Relaxed point defects in ScC (Pnma)

Each is one defect in a periodic cell, named by the atoms that it adds and removes. Nearby atoms may have rearranged, and its site needn't be the most stable one. Unless it was free, the lattice is the bulk crystal's, which may come from another functional.

Cl in place of one C atom (C31ClSc32), relaxed in r2SCAN:
64
Lattice="0 9.4299 0 -6.0024 -4.715 -7.0264 -6.0024 4.715 7.0264" pbc="T T T"
Sc -5.596 -3.527 -6.007
Sc -5.618 1.19 -6.026
C -4.505 -1.955 -4.369
C -4.51 -0.394 -4.377
C -4.497 2.736 -4.394
C -4.477 4.323 -4.362
Sc -6.657 -1.163 -4.209
Sc -6.618 3.545 -4.207
Sc -5.361 1.182 -2.832
Sc -5.357 5.981 -2.795
C -7.529 0.412 -2.688
C -7.515 6.683 -2.671
C -7.532 1.96 -2.646
Sc -3.305 3.406 -2.614
C -7.473 5.107 -2.639
Sc -9.388 -1.191 -2.503
Sc -3.411 -1.134 -2.489
Sc -9.431 3.516 -2.496
Sc -6.573 3.39 -1.048
Sc -6.378 8.307 -1.009
C -4.519 0.463 -0.861
C -10.517 1.958 -0.858
C -4.491 1.971 -0.853
Cl -4.523 4.654 -0.912
C -4.526 7.144 -0.918
C -10.521 0.388 -0.849
C -10.5 5.11 -0.844
C -10.498 6.677 -0.849
Sc -8.391 1.139 -0.679
Sc -2.338 1.178 -0.698
Sc -8.339 5.898 -0.697
Sc -2.406 5.968 -0.702
Sc -9.661 3.534 0.684
Sc -9.642 8.247 0.699
Sc -3.633 8.307 0.714
Sc -3.558 3.404 0.844
C -7.507 4.311 0.838
C -1.496 4.334 0.848
C -7.528 2.729 0.868
C -1.442 2.74 0.862
C -7.491 7.464 0.862
C -1.479 7.476 0.851
C -7.492 9.034 0.87
C -1.471 9.044 0.856
Sc -5.609 1.176 1.022
Sc -5.575 6.001 0.975
Sc -8.586 5.86 2.464
Sc -2.62 5.897 2.474
Sc -8.629 10.621 2.537
Sc -2.585 10.561 2.536
C -4.51 2.731 2.713
C -4.497 4.321 2.674
C -4.513 7.47 2.659
C -4.502 9.047 2.689
Sc -6.64 3.534 2.806
Sc -6.64 8.259 2.822
Sc -5.356 5.886 4.199
Sc -5.37 10.613 4.228
C -7.506 6.658 4.334
C -7.484 5.102 4.363
C -7.533 9.824 4.397
C -7.505 11.401 4.379
Sc -6.41 8.276 6.027
Sc -6.386 12.978 6.009
